Relaxed structures: P6/mmm LaCu2(0001) on I41/amd TiO2(101)

5 cells of LaCu2(0001) on 4 of TiO2(101), with [1-100] along [010]; the film is strained by +2.0% and −4.4% in the plane and +2.3% along its normal. The learned potential PET-MAD placed the film on the substrate, for up to three pairs of terminations. DFT then relaxed up to 6 Å on each side of the interface, with the rest of the substrate held and the rest of the film rigid, and the same atoms of each slab alone.

The interface (30 Cu, 15 La, 96 O and 48 Ti atoms), relaxed in r2SCAN+rVV10:
189
Lattice="7.5706 0 0 -3.7853 10.2416 0 0 0 44.8" pbc="T T F"
O -0.004 0.949 6.916
O 3.781 0.949 6.916
O -1.897 6.07 6.916
O 1.888 6.07 6.916
O 1.89 3.062 7.548
O 5.676 3.062 7.548
O -0.002 8.183 7.548
O 3.783 8.183 7.548
Ti -0.004 2.561 7.77
Ti 3.782 2.561 7.77
Ti -1.896 7.681 7.77
Ti 1.889 7.681 7.77
O -0.003 4.516 8.32
O 3.782 4.516 8.32
Ti 1.884 4.893 8.338
Ti 5.669 4.893 8.338
O -1.896 9.636 8.32
O 1.89 9.636 8.32
Ti -0.009 10.013 8.338
Ti 3.777 10.013 8.338
O -0.002 1.625 9.279
O 3.784 1.625 9.279
O -1.895 6.746 9.279
O 1.891 6.746 9.279
O 1.891 4.502 10.377
O 5.677 4.502 10.377
O -0.001 9.622 10.377
O 3.784 9.622 10.377
Ti 0.004 1.137 11.174
Ti 3.79 1.137 11.174
Ti -1.889 6.258 11.174
Ti 1.897 6.258 11.174
O 1.893 1.54 11.3
O 5.678 1.54 11.3
O 0 6.661 11.3
O 3.785 6.661 11.3
O 0 3.019 11.855
O 3.785 3.019 11.855
O -1.893 8.139 11.855
O 1.893 8.139 11.855
Ti 1.893 3.386 12.001
Ti 5.678 3.386 12.001
Ti 0 8.506 12.001
Ti 3.785 8.506 12.001
O 0 0.108 12.735
O 3.785 0.108 12.735
O -1.893 5.229 12.735
O 1.893 5.229 12.735
O 1.893 3.053 13.906
O 5.678 3.053 13.906
O 0 8.174 13.906
O 3.785 8.174 13.906
Ti 1.893 4.897 14.639
Ti 5.678 4.897 14.639
Ti 0 10.018 14.639
Ti 3.785 10.018 14.639
O 1.893 0.143 14.785
O 5.678 0.143 14.785
O 0 5.264 14.785
O 3.785 5.264 14.785
O 0 1.62 15.373
O 3.785 1.62 15.373
O -1.893 6.74 15.373
O 1.893 6.74 15.373
Ti 1.893 1.986 15.519
Ti 5.678 1.986 15.519
Ti 0 7.107 15.519
Ti 3.785 7.107 15.519
O 1.893 3.83 16.252
O 5.678 3.83 16.252
O 0 8.951 16.252
O 3.785 8.951 16.252
O 1.893 1.654 17.423
O 5.678 1.654 17.423
O 0 6.775 17.423
O 3.785 6.775 17.423
Ti 1.893 3.498 18.157
Ti 5.678 3.498 18.157
Ti 0 8.618 18.157
Ti 3.785 8.618 18.157
O 0 3.865 18.303
O 3.785 3.865 18.303
O -1.893 8.985 18.303
O 1.893 8.985 18.303
O 0 0.221 18.89
O 3.785 0.221 18.89
O -1.893 5.341 18.89
O 1.893 5.341 18.89
Ti 1.893 0.588 19.036
Ti 5.678 0.588 19.036
Ti 0 5.708 19.036
Ti 3.785 5.708 19.036
O 1.893 2.431 19.769
O 5.678 2.431 19.769
O 0 7.552 19.769
O 3.785 7.552 19.769
O 1.893 0.255 20.94
O 5.678 0.255 20.94
O 0 5.376 20.94
O 3.785 5.376 20.94
Ti 1.893 2.099 21.674
Ti 5.678 2.099 21.674
Ti 0 7.219 21.674
Ti 3.785 7.219 21.674
O 0 2.45 21.821
O -1.89 7.554 21.841
O 1.888 7.554 21.834
O 3.789 2.435 21.869
O 1.898 3.938 22.419
O 5.676 3.94 22.398
O 0 9.064 22.391
O 3.783 9.055 22.377
Ti 0.004 4.298 22.495
Ti 3.79 4.281 22.469
Ti -1.901 9.422 22.473
Ti 1.89 9.419 22.49
O 1.847 1.01 23.341
O 3.777 6.171 23.325
O 5.74 0.967 23.376
O 0.011 6.094 23.393
O -0.035 3.749 24.419
O 3.821 3.901 24.442
O 1.89 8.867 24.413
O -1.91 8.961 24.378
Ti 3.772 5.803 25.101
Ti 1.918 0.547 25.184
Ti 5.682 0.451 25.217
Ti 0.02 5.556 25.238
O 3.788 0.767 25.436
O -1.91 5.845 25.604
O 0.017 0.626 25.722
O 1.931 5.712 25.683
Ti 3.745 2.704 25.783
Ti 1.958 7.722 25.842
Ti -1.808 7.833 25.812
Ti -0.091 2.622 25.875
O 1.874 2.377 26.145
O 0.038 7.333 26.219
O 5.619 2.168 26.284
O 3.872 7.491 26.252
O -0.225 4.379 26.898
O -1.604 9.48 26.86
O 1.889 9.433 26.956
O 3.869 3.943 27.248
La -3.546 9.645 28.047
La 5.457 5.466 28.149
La 1.636 4.021 28.208
La 0.215 8.566 28.387
La 4.972 1.947 28.703
Cu -0.102 1.864 30.074
Cu 2.269 6.034 30.221
Cu 2.286 1.936 30.279
Cu -0.155 6.044 30.348
Cu -1.74 7.978 30.389
Cu 3.409 8.037 30.376
Cu -1.353 3.906 30.502
Cu 3.674 4.013 30.504
Cu 2.15 10.116 30.523
Cu -0.411 10.123 30.611
La 1.058 3.965 32.298
La 4.786 6.051 32.31
La 0.929 8.04 32.341
La -2.888 10.179 32.292
La 4.784 1.948 32.439
Cu -0.268 1.951 34.274
Cu 2.206 1.952 34.277
Cu 3.517 4 34.274
Cu 5.992 4 34.277
Cu -0.268 6.048 34.274
Cu 2.206 6.049 34.277
Cu -1.579 8.097 34.277
Cu 3.517 8.096 34.274
Cu -0.268 10.145 34.274
Cu 2.206 10.145 34.277
La 4.762 1.954 36.238
La 0.977 4.002 36.238
La 4.762 6.05 36.238
La 0.977 8.099 36.238
La -2.809 10.147 36.238
Cu -0.257 1.956 38.049
Cu 3.529 4.005 38.049
Cu -0.257 6.053 38.049
Cu 3.529 8.101 38.049
Cu -0.256 10.15 38.049
Cu 2.208 1.956 38.052
Cu 5.994 4.005 38.052
Cu 2.208 6.053 38.052
Cu -1.577 8.101 38.052
Cu 2.208 10.15 38.052

The strained slab of P6/mmm LaCu2(0001) alone (30 Cu and 15 La atoms), relaxed in r2SCAN+rVV10:
45
Lattice="7.5706 0 0 -3.7853 10.2416 0 0 0 22.4" pbc="T T F"
La 4.812 1.919 6.469
La 1.027 3.967 6.47
La 4.812 6.015 6.47
La 1.027 8.063 6.468
La -2.759 10.112 6.469
Cu -0.209 1.917 8.179
Cu 2.263 1.921 8.18
Cu 3.576 3.965 8.18
Cu 6.049 3.97 8.181
Cu -0.209 6.014 8.179
Cu 2.263 6.019 8.181
Cu -1.523 8.067 8.179
Cu 3.576 8.062 8.178
Cu -0.209 10.11 8.178
Cu 2.263 10.115 8.179
La 4.811 1.92 10.164
La 1.027 3.969 10.165
La 4.812 6.017 10.165
La 1.026 8.066 10.163
La -2.76 10.114 10.163
Cu -0.208 1.922 12.113
Cu 2.266 1.923 12.116
Cu 3.577 3.971 12.113
Cu 6.051 3.971 12.116
Cu -0.208 6.019 12.113
Cu 2.266 6.02 12.116
Cu -1.52 8.068 12.116
Cu 3.577 8.067 12.113
Cu -0.208 10.116 12.113
Cu 2.266 10.116 12.116
La 4.822 1.925 14.076
La 1.036 3.973 14.076
La 4.822 6.021 14.076
La 1.036 8.07 14.076
La -2.749 10.118 14.076
Cu -0.197 1.927 15.888
Cu 2.268 1.927 15.891
Cu 3.589 3.976 15.888
Cu 6.053 3.976 15.891
Cu -0.197 6.024 15.888
Cu 2.268 6.024 15.891
Cu -1.517 8.072 15.891
Cu 3.589 8.072 15.888
Cu -0.197 10.121 15.888
Cu 2.268 10.121 15.891

The interface (30 Cu, 15 La, 96 O and 48 Ti atoms), relaxed in r2SCAN+rVV10:
189
Lattice="7.5706 0 0 -3.7853 10.2416 0 0 0 44.8" pbc="T T F"
O -0.004 0.949 6.858
O 3.781 0.949 6.858
O -1.897 6.07 6.858
O 1.888 6.07 6.858
O 1.89 3.062 7.491
O 5.676 3.062 7.491
O -0.002 8.183 7.491
O 3.783 8.183 7.491
Ti -0.004 2.561 7.713
Ti 3.782 2.561 7.713
Ti -1.896 7.681 7.713
Ti 1.889 7.681 7.713
O -0.003 4.516 8.262
O 3.782 4.516 8.262
Ti 1.884 4.893 8.28
Ti 5.669 4.893 8.28
O -1.896 9.636 8.262
O 1.89 9.636 8.262
Ti -0.009 10.013 8.28
Ti 3.777 10.013 8.28
O -0.002 1.625 9.222
O 3.784 1.625 9.222
O -1.895 6.746 9.222
O 1.891 6.746 9.222
O 1.891 4.502 10.319
O 5.677 4.502 10.319
O -0.001 9.622 10.319
O 3.784 9.622 10.319
Ti 0.004 1.137 11.117
Ti 3.79 1.137 11.117
Ti -1.889 6.258 11.117
Ti 1.897 6.258 11.117
O 1.893 1.54 11.243
O 5.678 1.54 11.243
O 0 6.661 11.243
O 3.785 6.661 11.243
O 0 3.019 11.798
O 3.785 3.019 11.798
O -1.893 8.139 11.798
O 1.893 8.139 11.798
Ti 1.893 3.386 11.944
Ti 5.678 3.386 11.944
Ti 0 8.506 11.944
Ti 3.785 8.506 11.944
O 0 0.108 12.677
O 3.785 0.108 12.677
O -1.893 5.229 12.677
O 1.893 5.229 12.677
O 1.893 3.053 13.849
O 5.678 3.053 13.849
O 0 8.174 13.849
O 3.785 8.174 13.849
Ti 1.893 4.897 14.582
Ti 5.678 4.897 14.582
Ti 0 10.018 14.582
Ti 3.785 10.018 14.582
O 1.893 0.143 14.728
O 5.678 0.143 14.728
O 0 5.264 14.728
O 3.785 5.264 14.728
O 0 1.62 15.315
O 3.785 1.62 15.315
O -1.893 6.74 15.315
O 1.893 6.74 15.315
Ti 1.893 1.986 15.461
Ti 5.678 1.986 15.461
Ti 0 7.107 15.461
Ti 3.785 7.107 15.461
O 1.893 3.83 16.195
O 5.678 3.83 16.195
O 0 8.951 16.195
O 3.785 8.951 16.195
O 1.893 1.654 17.366
O 5.678 1.654 17.366
O 0 6.775 17.366
O 3.785 6.775 17.366
Ti 1.893 3.498 18.099
Ti 5.678 3.498 18.099
Ti 0 8.618 18.099
Ti 3.785 8.618 18.099
O 0 3.865 18.245
O 3.785 3.865 18.245
O -1.893 8.985 18.245
O 1.893 8.985 18.245
O 0 0.221 18.833
O 3.785 0.221 18.833
O -1.893 5.341 18.833
O 1.893 5.341 18.833
Ti 1.893 0.588 18.979
Ti 5.678 0.588 18.979
Ti 0 5.708 18.979
Ti 3.785 5.708 18.979
O 1.893 2.431 19.712
O 5.678 2.431 19.712
O 0 7.552 19.712
O 3.785 7.552 19.712
O 1.893 0.255 20.883
O 5.678 0.255 20.883
O 0 5.376 20.883
O 3.785 5.376 20.883
Ti 1.893 2.099 21.616
Ti 5.678 2.099 21.616
Ti 0 7.219 21.616
Ti 3.785 7.219 21.616
O 0.001 2.462 21.761
O 3.784 2.463 21.764
O -1.886 7.577 21.76
O 1.894 7.577 21.768
O 5.679 3.94 22.336
O 3.788 9.063 22.304
O 1.892 3.934 22.366
Ti 3.785 4.328 22.439
O 0.006 9.051 22.378
Ti -1.89 9.435 22.43
Ti 1.905 9.443 22.449
Ti -0.004 4.316 22.451
O 1.887 1.002 23.236
O 5.684 1.006 23.24
O 3.799 6.131 23.248
O 0.012 6.118 23.251
O -1.972 9.024 24.349
O -0.041 3.901 24.402
O 3.823 3.925 24.37
O 1.999 9.041 24.392
Ti 1.889 0.679 25.149
Ti 5.684 0.653 25.165
O 3.79 1.083 25.224
Ti 0.022 5.782 25.156
Ti 3.797 5.776 25.186
O -0.001 1.049 25.339
O -1.879 6.154 25.325
O 1.92 6.188 25.302
Ti 3.772 2.946 25.895
Ti -1.849 8.077 25.885
Ti 0.006 2.97 25.98
O 0.016 7.605 25.998
Ti 1.906 8.088 25.958
O 1.901 2.486 26.057
O 5.674 2.469 26.14
O 3.811 7.629 26.146
O 3.782 4.644 26.715
O -1.754 9.774 26.672
O 1.721 9.805 26.724
O 0.086 4.676 26.759
Cu 5.668 2.024 28.243
Cu 0.324 5.89 28.331
Cu 3.953 7.948 28.269
Cu 0.575 10.092 28.348
Cu 4.211 4.01 28.547
Cu 1.741 3.876 28.606
Cu -2.1 6.089 28.594
Cu -1.995 9.97 28.567
Cu 0.507 1.803 28.697
Cu 1.571 7.888 28.835
La 3.128 1.842 30.381
La -0.814 3.896 30.384
La 2.958 5.98 30.449
La -0.931 8.01 30.445
La 2.959 10.07 30.388
Cu 0.449 1.877 32.369
Cu 1.745 3.911 32.396
Cu 4.235 3.915 32.426
Cu -2.057 5.968 32.436
Cu 0.431 5.962 32.418
Cu 1.725 8.014 32.35
Cu -2.046 10.076 32.416
Cu 0.437 10.064 32.433
Cu 5.538 1.864 32.455
Cu 4.212 8.029 32.453
La 2.986 1.872 34.344
La -0.799 3.921 34.344
La 2.986 5.969 34.344
La -0.799 8.017 34.344
La 2.986 10.066 34.344
Cu 0.453 1.875 36.349
Cu 5.541 1.874 36.346
Cu 1.756 3.923 36.346
Cu 4.238 3.923 36.349
Cu -2.03 5.971 36.346
Cu 0.453 5.971 36.349
Cu 1.756 8.019 36.346
Cu 4.238 8.02 36.349
Cu -2.03 10.068 36.346
Cu 0.453 10.068 36.349
La 2.996 1.872 38.025
La -0.789 3.921 38.025
La 2.996 5.969 38.025
La -0.789 8.017 38.025
La 2.996 10.066 38.025

The strained slab of P6/mmm LaCu2(0001) alone (30 Cu and 15 La atoms), relaxed in r2SCAN+rVV10:
45
Lattice="7.5706 0 0 -3.7853 10.2416 0 0 0 22.4" pbc="T T F"
Cu 0.449 1.897 6.509
Cu 5.554 1.897 6.51
Cu 1.769 3.945 6.511
Cu 4.234 3.944 6.508
Cu -2.018 5.994 6.508
Cu 0.448 5.993 6.507
Cu 1.767 8.042 6.51
Cu 4.234 8.042 6.504
Cu -2.017 10.09 6.511
Cu 0.448 10.091 6.508
La 3.002 1.892 8.328
La -0.785 3.943 8.328
La 3.001 5.993 8.324
La -0.787 8.038 8.324
La 3.001 10.085 8.325
Cu 0.452 1.897 10.294
Cu 5.549 1.896 10.294
Cu 1.763 3.946 10.293
Cu 4.237 3.946 10.293
Cu -2.022 5.994 10.295
Cu 0.451 5.995 10.294
Cu 1.765 8.042 10.293
Cu 4.238 8.043 10.293
Cu -2.021 10.089 10.294
Cu 0.453 10.09 10.293
La 2.994 1.896 12.216
La -0.791 3.944 12.216
La 2.994 5.992 12.216
La -0.791 8.041 12.216
La 2.994 10.089 12.216
Cu 0.461 1.898 14.22
Cu 5.549 1.898 14.217
Cu 1.764 3.946 14.217
Cu 4.246 3.946 14.22
Cu -2.022 5.994 14.217
Cu 0.461 5.994 14.22
Cu 1.764 8.043 14.217
Cu 4.246 8.043 14.22
Cu -2.022 10.091 14.217
Cu 0.461 10.091 14.22
La 3.004 1.896 15.896
La -0.781 3.944 15.896
La 3.004 5.992 15.896
La -0.781 8.041 15.896
La 3.004 10.089 15.896
